Relaxed structures: I41/a HfGeO4(001) on R-3m MgCN2(01-12)

2 cells of HfGeO4(001) on 3 of MgCN2(01-12), with [100] along [01-1-1]; the film is strained by +4.5% and +0.4% in the plane and −1.7% along its normal. The learned potential PET-MAD placed the film on the substrate, for up to three pairs of terminations. DFT then relaxed up to 6 Å on each side of the interface, with the rest of the substrate held and the rest of the film rigid, and the same atoms of each slab alone.

The interface (21 C, 14 Ge, 14 Hf, 21 Mg, 42 N and 56 O atoms), relaxed in r2SCAN+rVV10:
168
Lattice="0 5.0642 0 -9.7286 0 0 0 0 50.4" pbc="T T F"
N -8.109 2.479 7.527
N -4.866 2.479 7.527
N -1.623 2.479 7.527
C -8.107 1.314 7.853
C -4.864 1.314 7.853
C -1.621 1.314 7.853
Mg -6.487 3.781 7.967
Mg -3.244 3.781 7.967
Mg -0.001 3.781 7.967
N -8.108 0.133 8.221
N -4.865 0.133 8.221
N -1.622 0.133 8.221
N -6.487 3.556 10.099
N -3.244 3.556 10.099
N -0.001 3.556 10.099
C -6.487 2.411 10.513
C -3.244 2.411 10.513
C -0.001 2.411 10.513
Mg -8.108 4.945 10.462
Mg -4.866 4.945 10.462
Mg -1.623 4.945 10.462
N -6.486 1.263 10.925
N -3.244 1.263 10.925
N -0.001 1.263 10.925
N -8.107 4.582 12.644
N -4.864 4.582 12.644
N -1.621 4.582 12.644
Mg -6.486 0.911 13.097
Mg -3.243 0.911 13.097
Mg 0 0.911 13.097
C -8.107 3.443 13.097
C -4.864 3.443 13.097
C -1.621 3.443 13.097
N -8.107 2.304 13.55
N -4.864 2.304 13.55
N -1.621 2.304 13.55
N -6.486 0.556 15.254
N -3.243 0.556 15.254
N 0 0.556 15.254
Mg -8.107 1.949 15.707
Mg -4.864 1.949 15.707
Mg -1.621 1.949 15.707
C -6.486 4.481 15.707
C -3.243 4.481 15.707
C 0 4.481 15.707
N -6.486 3.343 16.16
N -3.243 3.343 16.16
N 0 3.343 16.16
N -8.107 1.594 17.863
N -4.864 1.594 17.863
N -1.621 1.594 17.863
C -8.107 0.456 18.316
C -4.864 0.456 18.316
C -1.621 0.456 18.316
Mg -6.486 2.988 18.316
Mg -3.243 2.988 18.316
Mg 0 2.988 18.316
N -8.107 4.381 18.769
N -4.864 4.381 18.769
N -1.621 4.381 18.769
N -6.495 2.625 20.524
N -3.243 2.614 20.489
N -9.723 2.693 20.468
C -9.688 1.533 20.839
C -3.288 1.464 20.909
Mg -8.079 4.044 20.927
Mg -1.649 4.055 20.896
C -6.486 1.513 21.04
Mg -4.87 3.993 20.997
N -9.651 0.372 21.211
N -3.329 0.319 21.329
N -6.481 0.402 21.556
N -1.558 3.815 23.045
N -4.863 3.531 23.222
N -8.159 3.781 23.161
Mg -0.05 0.147 23.278
C -1.599 2.601 23.266
N -1.645 1.424 23.456
Mg -3.143 5.055 23.571
C -4.773 2.409 23.687
C -8.322 2.698 23.701
Mg -6.538 0.076 23.751
N -4.678 1.269 24.174
N -8.452 1.601 24.239
O -2.767 5.032 25.637
O -7.293 0.021 25.68
O -0.644 2.675 25.818
O -5.649 2.619 25.967
Ge -1.685 3.915 26.497
Hf -8.917 1.445 26.558
Hf -4.163 1.373 26.603
Ge -6.513 3.915 26.692
O -0.36 4.905 27.239
O -2.965 2.959 27.342
O -7.882 3.042 27.433
O -5.174 4.82 27.457
O -7.781 0.503 28.289
O -2.919 0.477 28.287
O -5.171 2.22 28.418
O -0.312 2.258 28.361
Ge -1.643 1.375 29.138
Hf -8.946 3.906 29.145
Ge -6.512 1.36 29.213
Hf -4.056 3.902 29.152
O -0.806 0.009 29.957
O -7.344 2.743 30
O -2.469 2.732 29.98
O -5.673 5.058 30.016
O -8.1 0.046 30.875
O -3.232 0.034 30.885
O -4.89 2.748 30.918
O -0.027 2.752 30.91
Ge -8.93 1.383 31.726
Ge -4.066 1.383 31.726
Hf -6.497 3.916 31.736
Hf -1.632 3.916 31.736
O -5.38 0.529 32.585
O -0.515 0.529 32.585
O -7.614 2.237 32.584
O -2.75 2.237 32.584
O -5.378 3.06 33.448
O -0.514 3.06 33.448
O -7.615 4.77 33.448
O -2.751 4.77 33.448
Hf -6.496 1.383 34.298
Hf -1.632 1.383 34.298
Ge -8.929 3.915 34.308
Ge -4.065 3.915 34.308
O -8.116 2.562 35.15
O -3.252 2.562 35.15
O -4.877 0.206 35.15
O -0.013 0.206 35.15
O -7.309 0.207 36.02
O -2.445 0.207 36.02
O -5.683 2.562 36.019
O -0.819 2.562 36.019
Hf -8.929 1.384 36.871
Hf -4.064 1.384 36.871
Ge -6.498 3.915 36.862
Ge -1.633 3.915 36.862
O -7.812 3.061 37.72
O -2.947 3.061 37.72
O -5.182 4.769 37.72
O -0.318 4.769 37.72
O -7.819 0.53 38.622
O -2.955 0.53 38.622
O -5.175 2.236 38.623
O -0.311 2.236 38.623
Hf -8.93 3.914 39.441
Hf -4.066 3.914 39.441
Ge -6.497 1.382 39.48
Ge -1.633 1.382 39.48
O -7.338 2.767 40.242
O -2.474 2.767 40.242
O -5.658 5.06 40.241
O -0.794 5.06 40.241
O -8.04 0.08 41.277
O -3.175 0.08 41.277
O -4.959 2.679 41.276
O -0.095 2.679 41.276
Hf -6.499 3.912 41.938
Hf -1.635 3.912 41.938
Ge -8.933 1.379 42.19
Ge -4.068 1.379 42.19
O -5.313 0.29 42.876
O -0.449 0.29 42.876
O -7.688 2.47 42.876
O -2.824 2.47 42.876

The strained slab of I41/a HfGeO4(001) alone (14 Ge, 14 Hf and 56 O atoms), relaxed in r2SCAN+rVV10:
84
Lattice="0 5.0642 0 -9.7286 0 0 0 0 30.24" pbc="T T F"
O -7.537 0.137 6.553
O -2.672 0.137 6.553
O -5.457 2.628 6.553
O -0.593 2.628 6.553
Ge -6.497 3.915 7.228
Ge -1.633 3.915 7.228
Hf -8.929 1.383 7.492
Hf -4.065 1.383 7.492
O -7.768 3.008 8.151
O -2.904 3.008 8.151
O -5.226 4.821 8.15
O -0.361 4.821 8.151
O -7.831 0.531 9.181
O -2.967 0.531 9.181
O -5.162 2.235 9.18
O -0.298 2.234 9.181
Hf -8.929 3.915 9.942
Hf -4.064 3.915 9.942
Ge -6.497 1.383 9.997
Ge -1.632 1.383 9.997
O -5.663 0.009 10.794
O -0.799 0.009 10.794
O -7.33 2.756 10.793
O -2.466 2.756 10.793
O -8.101 0.025 11.708
O -3.237 0.024 11.709
O -4.893 2.739 11.708
O -0.029 2.739 11.709
Ge -8.93 1.381 12.536
Ge -4.066 1.381 12.536
Hf -6.497 3.914 12.545
Hf -1.632 3.914 12.545
O -5.38 0.527 13.394
O -0.515 0.527 13.394
O -7.614 2.235 13.394
O -2.75 2.235 13.394
O -5.379 3.058 14.258
O -0.514 3.058 14.258
O -7.616 4.768 14.258
O -2.751 4.768 14.258
Hf -6.497 1.381 15.108
Hf -1.632 1.381 15.108
Ge -8.929 3.913 15.117
Ge -4.065 3.913 15.117
O -4.877 0.204 15.96
O -0.013 0.204 15.96
O -8.116 2.56 15.959
O -3.252 2.56 15.959
O -7.31 0.205 16.829
O -2.445 0.205 16.829
O -5.683 2.56 16.829
O -0.819 2.56 16.829
Hf -8.929 1.382 17.681
Hf -4.065 1.382 17.681
Ge -6.498 3.913 17.672
Ge -1.633 3.913 17.672
O -7.812 3.059 18.53
O -2.948 3.059 18.53
O -5.182 4.767 18.53
O -0.318 4.767 18.53
O -7.819 0.528 19.431
O -2.955 0.528 19.431
O -5.175 2.234 19.432
O -0.311 2.234 19.432
Ge -6.497 1.38 20.289
Ge -1.633 1.38 20.289
Hf -8.93 3.912 20.251
Hf -4.066 3.912 20.251
O -7.339 2.765 21.052
O -2.474 2.765 21.052
O -5.659 5.058 21.05
O -0.794 5.058 21.05
O -8.04 0.078 22.087
O -3.176 0.078 22.087
O -4.96 2.677 22.086
O -0.095 2.677 22.086
Hf -6.499 3.91 22.748
Hf -1.635 3.91 22.748
Ge -8.933 1.377 22.999
Ge -4.069 1.377 22.999
O -5.313 0.288 23.685
O -0.449 0.288 23.685
O -7.688 2.468 23.685
O -2.824 2.468 23.685
